Relaxed structures: Fm-3m Au(111) on I41/amd YSi2(101)

12 cells of Au(111) on 3 of YSi2(101), with [2-31] along [1-1-1]; the film is strained by +4.5% and −2.3% in the plane and −1.4% along its normal. The learned potential PET-MAD placed the film on the substrate, for up to three pairs of terminations. DFT then relaxed up to 6 Å on each side of the interface, with the rest of the substrate held and the rest of the film rigid, and the same atoms of each slab alone.

The interface (60 Au, 48 Si and 24 Y atoms), relaxed in r2SCAN+rVV10:
132
Lattice="1.9764 7.5596 0 -11.8582 0 0 0 0 40.32" pbc="T T F"
Si -7.904 5.507 7.288
Si -3.951 5.507 7.288
Si 0.002 5.507 7.288
Si -9.878 6.709 7.647
Si -5.925 6.709 7.647
Si -1.973 6.709 7.647
Si -7.913 1.476 8.157
Si -3.961 1.476 8.157
Si -0.008 1.476 8.157
Y -9.886 3.71 8.813
Y -5.933 3.71 8.813
Y -1.98 3.71 8.813
Y -7.905 7.286 9.869
Y -3.953 7.286 9.869
Y 0 7.286 9.869
Si -7.905 1.96 10.441
Si -3.952 1.96 10.441
Si 0 1.96 10.441
Si -7.905 4.26 11.075
Si -3.953 4.26 11.075
Si 0 4.26 11.075
Si -9.882 5.49 11.392
Si -5.929 5.49 11.392
Si -1.976 5.49 11.392
Si -7.902 0.228 12.046
Si -3.95 0.228 12.046
Si 0.003 0.228 12.046
Y -9.882 2.583 12.676
Y -5.929 2.583 12.676
Y -1.976 2.583 12.676
Y -7.905 6.105 13.63
Y -3.953 6.105 13.63
Y 0 6.105 13.63
Si -7.905 0.91 14.27
Si -3.953 0.91 14.27
Si 0 0.91 14.27
Si -7.905 3.223 14.897
Si -3.953 3.223 14.897
Si 0 3.223 14.897
Si -9.882 4.432 15.224
Si -5.929 4.432 15.224
Si -1.976 4.432 15.224
Si -9.882 6.745 15.851
Si -5.929 6.745 15.851
Si -1.976 6.745 15.851
Y -9.871 1.581 16.478
Y -5.895 1.6 16.504
Y -1.97 1.592 16.512
Y -7.911 5.05 17.419
Y -0.005 5.055 17.431
Y -3.94 5.025 17.451
Si -9.896 7.431 18.069
Si -5.889 7.413 18.06
Si -1.977 7.425 18.092
Si -7.903 2.171 18.665
Si -0.002 2.186 18.69
Si -3.898 2.166 18.768
Si -9.876 3.379 19.035
Si -5.908 3.338 19.099
Si -1.946 3.44 19.106
Si -5.925 5.66 19.643
Si -9.874 5.681 19.686
Si -1.933 5.797 19.811
Y -9.851 0.391 20.11
Y -5.961 0.478 20.263
Y -1.886 0.484 20.293
Y -7.94 3.931 21.18
Y 0.009 3.989 21.215
Y -3.924 4.125 21.183
Si -9.845 6.214 21.948
Si -5.995 6.269 21.867
Si -1.962 6.788 21.975
Au -11.438 0.988 22.396
Au -8.105 1.034 22.389
Au -2.252 0.279 23.438
Au -5.56 0.251 23.545
Au -9.732 2.867 23.509
Au -7.92 6.05 23.474
Au -3.823 2.543 23.606
Au -6.653 2.919 23.637
Au -2.263 5.106 23.61
Au -0.943 2.776 23.79
Au -5.093 5.194 23.778
Au 0.769 5.265 23.771
Au -9.915 1.073 25.843
Au -7.017 1.075 25.904
Au -8.273 3.61 25.91
Au -9.466 6.161 25.909
Au -3.996 1.02 25.98
Au -1 0.998 25.956
Au -5.299 3.569 26.045
Au -2.385 3.585 26.032
Au 0.653 3.569 26.013
Au -0.682 6.119 25.972
Au -6.605 6.175 25.959
Au -3.635 6.169 25.979
Au -8.438 1.903 28.288
Au -5.474 1.903 28.288
Au -2.509 1.903 28.288
Au 0.455 1.903 28.288
Au -9.756 4.423 28.288
Au -6.791 4.423 28.288
Au -3.827 4.423 28.288
Au -0.862 4.423 28.288
Au -8.109 6.943 28.288
Au -5.144 6.943 28.288
Au -2.18 6.943 28.288
Au 0.785 6.943 28.288
Au -11.569 0.21 30.619
Au -8.605 0.21 30.619
Au -5.64 0.21 30.619
Au -2.676 0.21 30.619
Au -9.922 2.73 30.619
Au -6.958 2.73 30.619
Au -3.993 2.73 30.619
Au -1.029 2.73 30.619
Au -8.275 5.25 30.619
Au -5.311 5.25 30.619
Au -2.346 5.25 30.619
Au 0.618 5.25 30.619
Au -10.095 1.037 33
Au -7.131 1.037 33
Au -4.166 1.037 33
Au -1.202 1.037 33
Au -8.448 3.557 33
Au -5.484 3.557 33
Au -2.519 3.557 33
Au 0.445 3.557 33
Au -9.766 6.077 33
Au -6.801 6.077 33
Au -3.837 6.077 33
Au -0.872 6.077 33

The slab of I41/amd YSi2(101) alone (48 Si and 24 Y atoms), relaxed in r2SCAN+rVV10:
72
Lattice="1.9764 7.5596 0 -11.8582 0 0 0 0 28" pbc="T T F"
Si -7.904 5.507 6.734
Si -3.951 5.507 6.734
Si 0.002 5.507 6.734
Si -9.878 6.709 7.092
Si -5.925 6.709 7.092
Si -1.973 6.709 7.092
Si -7.913 1.476 7.602
Si -3.961 1.476 7.602
Si -0.008 1.476 7.602
Y -9.886 3.71 8.258
Y -5.933 3.71 8.258
Y -1.98 3.71 8.258
Y -7.905 7.286 9.314
Y -3.953 7.286 9.314
Y 0 7.286 9.314
Si -7.905 1.96 9.886
Si -3.952 1.96 9.886
Si 0 1.96 9.886
Si -7.905 4.26 10.521
Si -3.953 4.26 10.521
Si 0 4.26 10.521
Si -9.882 5.49 10.837
Si -5.929 5.49 10.837
Si -1.976 5.49 10.837
Si -7.902 0.228 11.492
Si -3.95 0.228 11.492
Si 0.003 0.228 11.492
Y -9.882 2.583 12.121
Y -5.929 2.583 12.121
Y -1.976 2.583 12.121
Y -7.905 6.105 13.075
Y -3.953 6.105 13.075
Y 0 6.105 13.075
Si -7.905 0.91 13.716
Si -3.953 0.91 13.716
Si 0 0.91 13.716
Si -7.905 3.223 14.342
Si -3.953 3.223 14.342
Si 0 3.223 14.342
Si -9.882 4.432 14.669
Si -5.929 4.432 14.669
Si -1.976 4.432 14.669
Si -9.882 6.745 15.296
Si -5.929 6.745 15.296
Si -1.976 6.745 15.296
Y -9.875 1.671 16
Y -5.922 1.671 16
Y -1.969 1.671 16
Y -7.91 5.046 16.872
Y -3.957 5.046 16.872
Y -0.004 5.046 16.872
Si -9.877 7.521 17.477
Si -5.925 7.521 17.477
Si -1.972 7.521 17.477
Si -7.886 2.242 18.249
Si -3.934 2.242 18.249
Si 0.019 2.242 18.249
Si -9.862 3.42 18.616
Si -5.91 3.42 18.616
Si -1.957 3.42 18.616
Si -9.874 5.772 19.019
Si -5.922 5.772 19.019
Si -1.969 5.772 19.019
Y -9.873 0.363 19.628
Y -5.92 0.363 19.628
Y -1.967 0.363 19.628
Y -7.901 4.349 20.589
Y -3.948 4.349 20.589
Y 0.005 4.349 20.589
Si -9.862 6.402 21.254
Si -5.91 6.402 21.253
Si -1.957 6.402 21.253

The strained slab of Fm-3m Au(111) alone (60 Au atoms), relaxed in r2SCAN+rVV10:
60
Lattice="1.9764 7.5596 0 -11.8582 0 0 0 0 23.04" pbc="T T F"
Au -11.377 0.255 6.879
Au -8.412 0.255 6.879
Au -5.448 0.255 6.879
Au -2.483 0.255 6.879
Au -9.73 2.774 6.879
Au -6.766 2.774 6.879
Au -3.801 2.774 6.879
Au -0.837 2.774 6.879
Au -8.083 5.294 6.879
Au -5.119 5.294 6.879
Au -2.154 5.294 6.879
Au 0.81 5.294 6.879
Au -9.906 1.075 9.212
Au -6.941 1.075 9.212
Au -3.977 1.075 9.212
Au -1.012 1.075 9.212
Au -8.259 3.595 9.212
Au -5.295 3.595 9.212
Au -2.33 3.595 9.212
Au 0.634 3.595 9.212
Au -9.577 6.115 9.212
Au -6.612 6.115 9.212
Au -3.648 6.115 9.212
Au -0.683 6.115 9.212
Au -8.423 1.889 11.52
Au -5.459 1.889 11.52
Au -2.494 1.889 11.52
Au 0.47 1.889 11.52
Au -9.741 4.409 11.52
Au -6.776 4.409 11.52
Au -3.812 4.409 11.52
Au -0.847 4.409 11.52
Au -8.094 6.929 11.52
Au -5.129 6.929 11.52
Au -2.165 6.929 11.52
Au 0.8 6.929 11.52
Au -11.554 0.197 13.851
Au -8.59 0.197 13.851
Au -5.625 0.197 13.851
Au -2.661 0.197 13.851
Au -9.907 2.716 13.851
Au -6.943 2.716 13.851
Au -3.978 2.716 13.851
Au -1.014 2.716 13.851
Au -8.26 5.236 13.851
Au -5.296 5.236 13.851
Au -2.331 5.236 13.851
Au 0.633 5.236 13.851
Au -10.08 1.023 16.232
Au -7.116 1.023 16.232
Au -4.151 1.023 16.232
Au -1.187 1.023 16.232
Au -8.433 3.543 16.232
Au -5.469 3.543 16.232
Au -2.504 3.543 16.232
Au 0.46 3.543 16.232
Au -9.751 6.063 16.232
Au -6.786 6.063 16.232
Au -3.822 6.063 16.232
Au -0.857 6.063 16.232

The interface (60 Au, 48 Si and 24 Y atoms), relaxed in r2SCAN+rVV10:
132
Lattice="1.9764 7.5596 0 -11.8582 0 0 0 0 40.32" pbc="T T F"
Y -7.909 7.302 7.44
Y -3.956 7.302 7.44
Y -0.003 7.302 7.44
Si -7.912 1.853 7.691
Si -3.959 1.853 7.691
Si -0.006 1.853 7.691
Si -7.905 4.227 8.164
Si -3.953 4.227 8.164
Si 0 4.227 8.164
Si -9.88 5.453 8.653
Si -5.928 5.453 8.653
Si -1.975 5.453 8.653
Si -7.906 0.242 9.434
Si -3.953 0.242 9.434
Si 0 0.242 9.434
Y -9.884 2.624 9.959
Y -5.931 2.624 9.959
Y -1.978 2.624 9.959
Y -7.906 6.079 10.966
Y -3.954 6.079 10.966
Y -0.001 6.079 10.966
Si -7.904 0.936 11.628
Si -3.951 0.936 11.628
Si 0.002 0.936 11.628
Si -7.905 3.223 12.208
Si -3.953 3.223 12.208
Si 0 3.223 12.208
Si -9.882 4.432 12.535
Si -5.929 4.432 12.535
Si -1.976 4.432 12.535
Si -9.882 6.745 13.162
Si -5.929 6.745 13.162
Si -1.976 6.745 13.162
Y -9.882 1.55 13.802
Y -5.929 1.55 13.802
Y -1.976 1.55 13.802
Y -7.905 5.072 14.756
Y -3.953 5.072 14.756
Y 0 5.072 14.756
Si -9.882 7.436 15.397
Si -5.929 7.436 15.397
Si -1.976 7.436 15.397
Si -7.905 2.19 16.023
Si -3.953 2.19 16.023
Si 0 2.19 16.023
Si -9.862 3.383 16.445
Si -5.918 3.409 16.424
Si -1.975 3.389 16.42
Si -9.866 5.697 16.974
Si -5.917 5.708 17.017
Si -1.958 5.692 16.975
Y -5.923 0.467 17.549
Y -9.859 0.474 17.575
Y -1.964 0.513 17.57
Y -7.896 4.019 18.614
Y -3.943 4.01 18.599
Y 0.002 4.025 18.605
Si -9.883 6.449 19.191
Si -1.978 6.396 19.203
Si -5.88 6.243 19.331
Si -7.872 1.114 19.743
Si -3.975 1.179 19.751
Si 0.059 1.211 19.881
Si -1.995 2.326 20.487
Si -5.943 2.291 20.572
Si -9.749 2.31 20.668
Si -9.888 4.72 20.833
Si -1.934 4.673 20.895
Y -0.023 6.951 21.231
Y -7.862 6.906 21.26
Y -3.889 6.926 21.325
Si -5.924 4.569 21.351
Au -2.685 2.456 22.885
Au -6.148 2.125 23.076
Au -9.066 2.342 23.087
Au -10.222 5.117 23.228
Au -4.426 4.702 23.349
Au -1.454 5.087 23.269
Au -7.367 4.786 23.406
Au -4.22 0.189 23.562
Au 0.051 2.677 23.59
Au -5.756 7.359 23.551
Au -10.571 0.047 23.828
Au -1.438 0.123 23.856
Au -7.298 3.265 25.747
Au -4.429 3.273 25.747
Au -2.844 5.844 25.733
Au -6.012 0.799 25.76
Au -10.189 3.375 25.779
Au -1.572 3.381 25.77
Au 0.136 5.729 25.804
Au -8.921 0.855 25.923
Au -8.686 5.774 25.868
Au -5.726 5.788 25.864
Au -3.051 0.851 25.98
Au -0.056 0.965 26.036
Au -10.473 1.674 28.184
Au -7.508 1.674 28.184
Au -4.544 1.674 28.184
Au -1.579 1.674 28.184
Au -8.826 4.194 28.184
Au -5.861 4.194 28.184
Au -2.897 4.194 28.184
Au 0.068 4.194 28.184
Au -7.179 6.713 28.184
Au -4.215 6.713 28.184
Au -1.25 6.713 28.184
Au 1.715 6.713 28.184
Au -8.993 2.501 30.515
Au -6.028 2.501 30.515
Au -3.063 2.501 30.515
Au -0.099 2.501 30.515
Au -10.31 5.021 30.515
Au -7.346 5.021 30.515
Au -4.381 5.021 30.515
Au -1.417 5.021 30.515
Au -8.663 7.541 30.515
Au -5.699 7.541 30.515
Au -2.734 7.541 30.515
Au 0.23 7.541 30.515
Au -9.165 0.808 32.896
Au -6.201 0.808 32.896
Au -3.236 0.808 32.896
Au -0.272 0.808 32.896
Au -10.483 3.328 32.896
Au -7.519 3.328 32.896
Au -4.554 3.328 32.896
Au -1.589 3.328 32.896
Au -8.836 5.848 32.896
Au -5.872 5.848 32.896
Au -2.907 5.848 32.896
Au 0.057 5.848 32.896

The slab of I41/amd YSi2(101) alone (48 Si and 24 Y atoms), relaxed in r2SCAN+rVV10:
72
Lattice="1.9764 7.5596 0 -11.8582 0 0 0 0 26.88" pbc="T T F"
Y -7.909 7.302 6.604
Y -3.956 7.302 6.604
Y -0.003 7.302 6.604
Si -7.912 1.853 6.856
Si -3.959 1.853 6.856
Si -0.006 1.853 6.856
Si -7.905 4.227 7.328
Si -3.953 4.227 7.328
Si 0 4.227 7.328
Si -9.88 5.453 7.817
Si -5.928 5.453 7.817
Si -1.975 5.453 7.817
Si -7.906 0.242 8.599
Si -3.953 0.242 8.599
Si 0 0.242 8.599
Y -9.884 2.624 9.123
Y -5.931 2.624 9.123
Y -1.978 2.624 9.123
Y -7.906 6.079 10.13
Y -3.954 6.079 10.13
Y -0.001 6.079 10.13
Si -7.904 0.936 10.792
Si -3.951 0.936 10.792
Si 0.002 0.936 10.792
Si -7.905 3.223 11.372
Si -3.953 3.223 11.372
Si 0 3.223 11.372
Si -9.882 4.432 11.699
Si -5.929 4.432 11.699
Si -1.976 4.432 11.699
Si -9.882 6.745 12.326
Si -5.929 6.745 12.326
Si -1.976 6.745 12.326
Y -9.882 1.55 12.966
Y -5.929 1.55 12.966
Y -1.976 1.55 12.966
Y -7.905 5.072 13.92
Y -3.953 5.072 13.92
Y 0 5.072 13.92
Si -9.882 7.436 14.561
Si -5.929 7.436 14.561
Si -1.976 7.436 14.561
Si -7.905 2.19 15.187
Si -3.953 2.19 15.187
Si 0 2.19 15.187
Si -9.875 3.374 15.531
Si -5.922 3.374 15.531
Si -1.97 3.374 15.531
Si -9.853 5.667 16.091
Si -5.901 5.667 16.092
Si -1.948 5.667 16.091
Y -9.866 0.512 16.779
Y -5.913 0.512 16.779
Y -1.96 0.512 16.779
Y -7.896 3.98 17.74
Y -3.944 3.98 17.74
Y 0.009 3.98 17.74
Si -9.873 6.392 18.286
Si -5.92 6.392 18.286
Si -1.968 6.392 18.286
Si -7.888 1.169 19.104
Si -3.936 1.168 19.104
Si 0.017 1.169 19.104
Si -9.861 2.399 19.563
Si -5.908 2.398 19.562
Si -1.955 2.398 19.562
Si -9.869 4.758 20.038
Si -5.916 4.758 20.037
Si -1.963 4.758 20.037
Y -7.881 6.874 20.281
Y -3.929 6.874 20.282
Y 0.024 6.874 20.281

The interface (60 Au, 48 Si and 24 Y atoms), relaxed in r2SCAN+rVV10:
132
Lattice="1.9764 7.5596 0 -11.8582 0 0 0 0 40.32" pbc="T T F"
Si -7.906 1.361 7.315
Si -3.954 1.361 7.315
Si -0.001 1.361 7.315
Y -9.884 3.437 8.021
Y -5.932 3.437 8.021
Y -1.979 3.437 8.021
Y -7.907 7.306 8.891
Y -3.954 7.306 8.891
Y -0.002 7.306 8.891
Si -7.907 1.951 9.554
Si -3.955 1.951 9.554
Si -0.002 1.951 9.554
Si -7.906 4.281 10.086
Si -3.953 4.281 10.086
Si 0 4.281 10.086
Si -9.881 5.503 10.365
Si -5.928 5.503 10.365
Si -1.975 5.503 10.365
Si -7.905 0.205 11.092
Si -3.953 0.205 11.092
Si 0 0.205 11.092
Y -9.883 2.624 11.737
Y -5.931 2.624 11.737
Y -1.978 2.624 11.737
Y -7.905 6.105 12.65
Y -3.953 6.105 12.65
Y 0 6.105 12.65
Si -7.905 0.91 13.29
Si -3.953 0.91 13.29
Si 0 0.91 13.29
Si -7.905 3.223 13.917
Si -3.953 3.223 13.917
Si 0 3.223 13.917
Si -9.882 4.432 14.244
Si -5.929 4.432 14.244
Si -1.976 4.432 14.244
Si -9.882 6.745 14.871
Si -5.929 6.745 14.871
Si -1.976 6.745 14.871
Y -9.882 1.55 15.511
Y -5.929 1.55 15.511
Y -1.976 1.55 15.511
Y -7.905 5.072 16.465
Y -3.953 5.072 16.465
Y 0 5.072 16.465
Si -9.883 7.418 17.099
Si -5.93 7.417 17.095
Si -1.973 7.441 17.074
Si -7.905 2.181 17.752
Si -3.926 2.185 17.769
Si 0.012 2.178 17.784
Si -9.878 3.421 18.124
Si -5.914 3.403 18.097
Si -1.951 3.427 18.111
Si -5.923 5.707 18.741
Si -1.946 5.738 18.684
Si -9.888 5.727 18.785
Y -9.87 0.366 19.244
Y -5.899 0.379 19.206
Y -1.977 0.415 19.258
Y -7.903 3.938 20.268
Y -3.925 4.066 20.284
Y -0.01 4.075 20.373
Si -1.964 6.272 20.986
Si -5.779 6.199 21.127
Si -10.019 6.23 21.195
Si -7.809 0.991 21.361
Si -0.051 1.043 21.42
Si -3.916 0.989 21.647
Si -5.865 2.385 21.723
Si -9.848 2.145 21.802
Si -1.997 2.495 21.816
Au -7.9 5.919 22.413
Au -3.701 3.55 23.507
Au -2.074 5.92 23.453
Au -5.062 5.968 23.515
Au 0.896 5.964 23.517
Au -0.561 3.529 23.564
Au -9.479 3.647 23.624
Au -11.256 0.77 23.731
Au -8.384 0.881 23.721
Au -5.428 0.865 23.682
Au -2.406 0.895 23.701
Au -6.676 3.615 23.668
Au -2.218 4.291 25.928
Au -3.563 6.784 25.937
Au -0.611 6.785 25.942
Au -9.812 1.79 25.981
Au -6.839 1.783 25.987
Au -3.878 1.805 25.991
Au -0.912 1.783 25.966
Au -8.128 4.338 25.971
Au -5.152 4.313 25.968
Au 0.745 4.304 25.964
Au -9.489 6.773 25.974
Au -6.56 6.778 25.95
Au -9.987 0.101 28.29
Au -7.023 0.101 28.29
Au -4.058 0.101 28.29
Au -1.094 0.101 28.29
Au -8.34 2.621 28.29
Au -5.376 2.621 28.29
Au -2.411 2.621 28.29
Au 0.553 2.621 28.29
Au -9.658 5.141 28.29
Au -6.693 5.141 28.29
Au -3.729 5.141 28.29
Au -0.764 5.141 28.29
Au -11.472 0.928 30.622
Au -8.507 0.928 30.622
Au -5.542 0.928 30.622
Au -2.578 0.928 30.622
Au -9.825 3.448 30.622
Au -6.86 3.448 30.622
Au -3.895 3.448 30.622
Au -0.931 3.448 30.622
Au -8.178 5.968 30.622
Au -5.213 5.968 30.622
Au -2.248 5.968 30.622
Au 0.716 5.968 30.622
Au -9.998 1.755 33.002
Au -7.033 1.755 33.002
Au -4.068 1.755 33.002
Au -1.104 1.755 33.002
Au -8.351 4.275 33.002
Au -5.386 4.275 33.002
Au -2.421 4.275 33.002
Au 0.543 4.275 33.002
Au -9.668 6.794 33.002
Au -6.704 6.794 33.002
Au -3.739 6.794 33.002
Au -0.775 6.794 33.002

The slab of I41/amd YSi2(101) alone (48 Si and 24 Y atoms), relaxed in r2SCAN+rVV10:
72
Lattice="1.9764 7.5596 0 -11.8582 0 0 0 0 28" pbc="T T F"
Si -7.906 1.361 6.724
Si -3.954 1.361 6.724
Si -0.001 1.361 6.724
Y -9.884 3.437 7.429
Y -5.932 3.437 7.429
Y -1.979 3.437 7.429
Y -7.907 7.306 8.3
Y -3.954 7.306 8.3
Y -0.002 7.306 8.3
Si -7.907 1.951 8.962
Si -3.955 1.951 8.962
Si -0.002 1.951 8.962
Si -7.906 4.281 9.495
Si -3.953 4.281 9.495
Si 0 4.281 9.495
Si -9.881 5.503 9.774
Si -5.928 5.503 9.774
Si -1.975 5.503 9.774
Si -7.905 0.205 10.501
Si -3.953 0.205 10.501
Si 0 0.205 10.501
Y -9.883 2.624 11.146
Y -5.931 2.624 11.146
Y -1.978 2.624 11.146
Y -7.905 6.105 12.059
Y -3.953 6.105 12.059
Y 0 6.105 12.059
Si -7.905 0.91 12.699
Si -3.953 0.91 12.699
Si 0 0.91 12.699
Si -7.905 3.223 13.326
Si -3.953 3.223 13.326
Si 0 3.223 13.326
Si -9.882 4.432 13.653
Si -5.929 4.432 13.653
Si -1.976 4.432 13.653
Si -9.882 6.745 14.279
Si -5.929 6.745 14.279
Si -1.976 6.745 14.279
Y -9.882 1.55 14.92
Y -5.929 1.55 14.92
Y -1.976 1.55 14.92
Y -7.905 5.072 15.874
Y -3.953 5.072 15.874
Y 0 5.072 15.874
Si -9.878 7.441 16.494
Si -5.925 7.441 16.494
Si -1.972 7.441 16.494
Si -7.906 2.188 17.177
Si -3.954 2.188 17.177
Si -0.001 2.188 17.177
Si -9.869 3.385 17.538
Si -5.916 3.385 17.538
Si -1.964 3.385 17.538
Si -9.877 5.701 18.091
Si -5.924 5.701 18.091
Si -1.971 5.701 18.091
Y -9.866 0.364 18.654
Y -5.913 0.364 18.654
Y -1.96 0.364 18.654
Y -7.909 4.01 19.721
Y -3.956 4.01 19.721
Y -0.003 4.01 19.721
Si -9.874 6.214 20.388
Si -5.921 6.214 20.388
Si -1.969 6.214 20.388
Si -7.885 0.938 20.974
Si -3.932 0.938 20.974
Si 0.021 0.938 20.974
Si -9.86 2.171 21.224
Si -5.907 2.171 21.224
Si -1.954 2.171 21.224
